Relaxed structures: I-42m Cu2ZnGeSe4(001) on Cmcm InVO4(011)

2 cells of Cu2ZnGeSe4(001) on 1 of InVO4(011), with [010] along [100]; the film is strained by +3.4% and −3.5% in the plane and +0.2% along its normal. The learned potential PET-MAD placed the film on the substrate, for up to three pairs of terminations. DFT then relaxed up to 6 Å on each side of the interface, with the rest of the substrate held and the rest of the film rigid, and the same atoms of each slab alone.

The interface (16 Cu, 8 Ge, 14 In, 56 O, 32 Se, 14 V and 8 Zn atoms), relaxed in r2SCAN+rVV10:
148
Lattice="5.7511 0 0 0 10.7321 0 0 0 53.76" pbc="T T F"
O 5.748 5.44 6.849
O 0.003 0.245 6.931
O 1.383 2.78 7.023
O 4.359 2.771 7.022
V 5.75 1.93 7.518
In 2.875 3.681 8.12
In 0.002 9.443 8.181
V 5.749 5.78 8.389
O 5.745 7.505 8.569
O 1.517 5.099 9.098
O 4.231 5.096 9.1
O 5.748 1.923 9.197
O 1.41 10.138 9.615
O 4.34 10.137 9.614
O 2.875 2.272 9.706
O 2.875 7.787 9.652
V 2.875 9.35 10.201
In 2.874 5.903 10.626
In 5.75 0.582 10.79
V 2.874 2.469 11.342
O 2.874 4.084 11.719
O 2.877 9.427 11.852
O 1.405 1.71 11.971
O 4.345 1.712 11.971
O 1.481 6.748 12.133
O 4.269 6.746 12.132
O 0.001 4.409 12.282
O 0.001 9.783 12.28
V 0 5.993 12.766
In 0 2.563 13.351
In 2.876 7.929 13.351
V 0 9.865 13.937
O 0 0.725 14.432
O 0 6.094 14.43
O 1.476 9.095 14.541
O 4.275 9.095 14.541
O 1.4 3.44 14.767
O 4.351 3.44 14.767
O 2.876 1.078 14.876
O 2.876 6.441 14.879
V 2.876 2.669 15.371
In 0 4.605 15.957
In 2.876 9.971 15.957
V 2.876 6.541 16.542
O 2.876 2.77 17.035
O 2.876 8.133 17.038
O 1.4 5.771 17.146
O 4.351 5.771 17.146
O 1.476 0.116 17.373
O 4.275 0.116 17.373
O 0 3.117 17.484
O 0 8.486 17.482
V 0 10.078 17.977
In 2.876 1.282 18.562
In 0 6.648 18.562
V 0 3.218 19.148
O 0.001 4.803 19.633
O 0.005 10.197 19.634
O 1.476 2.451 19.764
O 4.274 2.452 19.762
O 1.399 7.545 19.942
O 4.351 7.547 19.936
O 2.884 10.551 20.128
O 2.875 5.165 20.155
V 2.877 6.784 20.546
In 0.004 8.721 21.148
In 2.874 3.312 21.209
V 2.891 10.631 21.789
O 2.884 6.965 22.188
O 2.879 1.478 22.294
O 1.421 9.852 22.402
O 4.372 9.882 22.396
O 5.71 7.273 22.636
O 1.514 4.116 22.709
O 4.27 4.12 22.674
O 0.012 1.746 23.155
V 0.007 3.429 23.395
In 2.906 5.459 23.683
In 0.042 10.592 23.895
V 0.017 7.22 24.304
O 1.431 6.403 24.727
O 4.393 6.316 24.839
O 5.699 3.735 24.991
O 5.73 8.856 24.98
Cu 4.727 4.761 26.37
Cu 4.684 9.948 26.551
Se 0.383 0.955 26.816
Se 2.837 3.586 26.949
Se 2.866 8.709 27.057
Se 0.275 6.366 27.44
Zn 4.499 2.335 28.282
Ge 1.666 10.266 28.415
Ge 1.663 4.913 28.608
Zn 4.412 7.633 28.705
Se 3.08 0.914 29.812
Se 0.239 3.48 29.926
Se 0.244 9.084 29.982
Se 3.03 6.185 30.116
Cu 1.701 2.181 31.313
Cu 4.599 4.837 31.285
Cu 1.587 7.649 31.317
Cu 4.445 10.357 31.276
Se 0.171 0.905 32.644
Se 3.117 3.556 32.646
Se 0.171 6.271 32.644
Se 3.117 8.922 32.646
Ge 4.52 2.229 34.087
Zn 1.643 4.912 34.089
Ge 4.52 7.595 34.087
Zn 1.643 10.278 34.089
Se 3.116 0.904 35.529
Se 0.169 3.555 35.528
Se 3.116 6.271 35.529
Se 0.169 8.921 35.528
Cu 1.642 2.232 36.86
Cu 4.52 4.915 36.896
Cu 1.642 7.598 36.86
Cu 4.52 10.281 36.896
Se 0.242 0.873 38.225
Se 3.047 3.588 38.224
Se 0.242 6.239 38.225
Se 3.047 8.954 38.224
Zn 4.519 2.229 39.669
Ge 1.645 4.912 39.667
Zn 4.519 7.595 39.669
Ge 1.645 10.278 39.667
Se 3.045 0.872 41.108
Se 0.24 3.587 41.109
Se 3.045 6.238 41.108
Se 0.24 8.954 41.109
Cu 4.517 4.915 42.44
Cu 4.517 10.281 42.44
Cu 1.644 2.232 42.475
Cu 1.644 7.598 42.475
Se 0.183 0.912 43.8
Se 3.102 3.554 43.801
Se 0.183 6.278 43.8
Se 3.102 8.92 43.801
Ge 4.519 2.234 45.239
Ge 4.519 7.6 45.239
Zn 1.646 4.918 45.309
Zn 1.646 10.284 45.309
Se 3.307 0.775 46.717
Se 5.732 3.695 46.716
Se 3.307 6.141 46.717
Se 5.732 9.061 46.716
Cu 1.646 2.237 46.822
Cu 1.646 7.603 46.822

The strained slab of I-42m Cu2ZnGeSe4(001) alone (16 Cu, 8 Ge, 32 Se and 8 Zn atoms), relaxed in r2SCAN+rVV10:
64
Lattice="5.7511 0 0 0 10.7321 0 0 0 33.6" pbc="T T F"
Cu 4.52 4.955 6.832
Cu 4.519 10.322 6.833
Se 0.435 1.046 6.956
Se 2.86 3.488 6.956
Se 0.435 6.412 6.956
Se 2.86 8.854 6.957
Zn 4.521 2.264 8.38
Ge 1.645 4.947 8.448
Zn 4.521 7.63 8.38
Ge 1.644 10.313 8.448
Se 3.06 0.902 9.884
Se 0.226 3.627 9.884
Se 3.06 6.268 9.884
Se 0.226 8.993 9.885
Cu 1.643 2.264 11.24
Cu 4.518 4.947 11.211
Cu 1.643 7.63 11.24
Cu 4.518 10.313 11.211
Se 0.168 0.94 12.573
Se 3.114 3.591 12.575
Se 0.168 6.306 12.573
Se 3.114 8.957 12.575
Ge 4.517 2.264 14.016
Zn 1.64 4.947 14.018
Ge 4.517 7.63 14.016
Zn 1.64 10.313 14.018
Se 3.113 0.939 15.458
Se 0.166 3.589 15.457
Se 3.113 6.305 15.458
Se 0.166 8.955 15.457
Cu 1.639 2.266 16.789
Cu 4.517 4.949 16.825
Cu 1.639 7.632 16.789
Cu 4.517 10.315 16.825
Se 0.239 0.908 18.154
Se 3.044 3.623 18.153
Se 0.239 6.274 18.154
Se 3.044 8.989 18.153
Zn 4.516 2.264 19.598
Ge 1.641 4.947 19.596
Zn 4.516 7.63 19.598
Ge 1.641 10.313 19.596
Se 3.041 0.906 21.037
Se 0.237 3.622 21.038
Se 3.041 6.272 21.037
Se 0.237 8.988 21.038
Cu 1.641 2.266 22.404
Cu 4.514 4.949 22.369
Cu 1.641 7.632 22.404
Cu 4.514 10.315 22.369
Se 0.18 0.946 23.729
Se 3.099 3.588 23.73
Se 0.18 6.312 23.729
Se 3.099 8.955 23.73
Ge 4.516 2.269 25.168
Zn 1.642 4.953 25.238
Ge 4.516 7.635 25.168
Zn 1.642 10.319 25.238
Se 3.304 0.81 26.646
Se 5.729 3.73 26.645
Se 3.304 6.176 26.646
Se 5.729 9.096 26.645
Cu 1.643 2.272 26.751
Cu 1.643 7.638 26.751
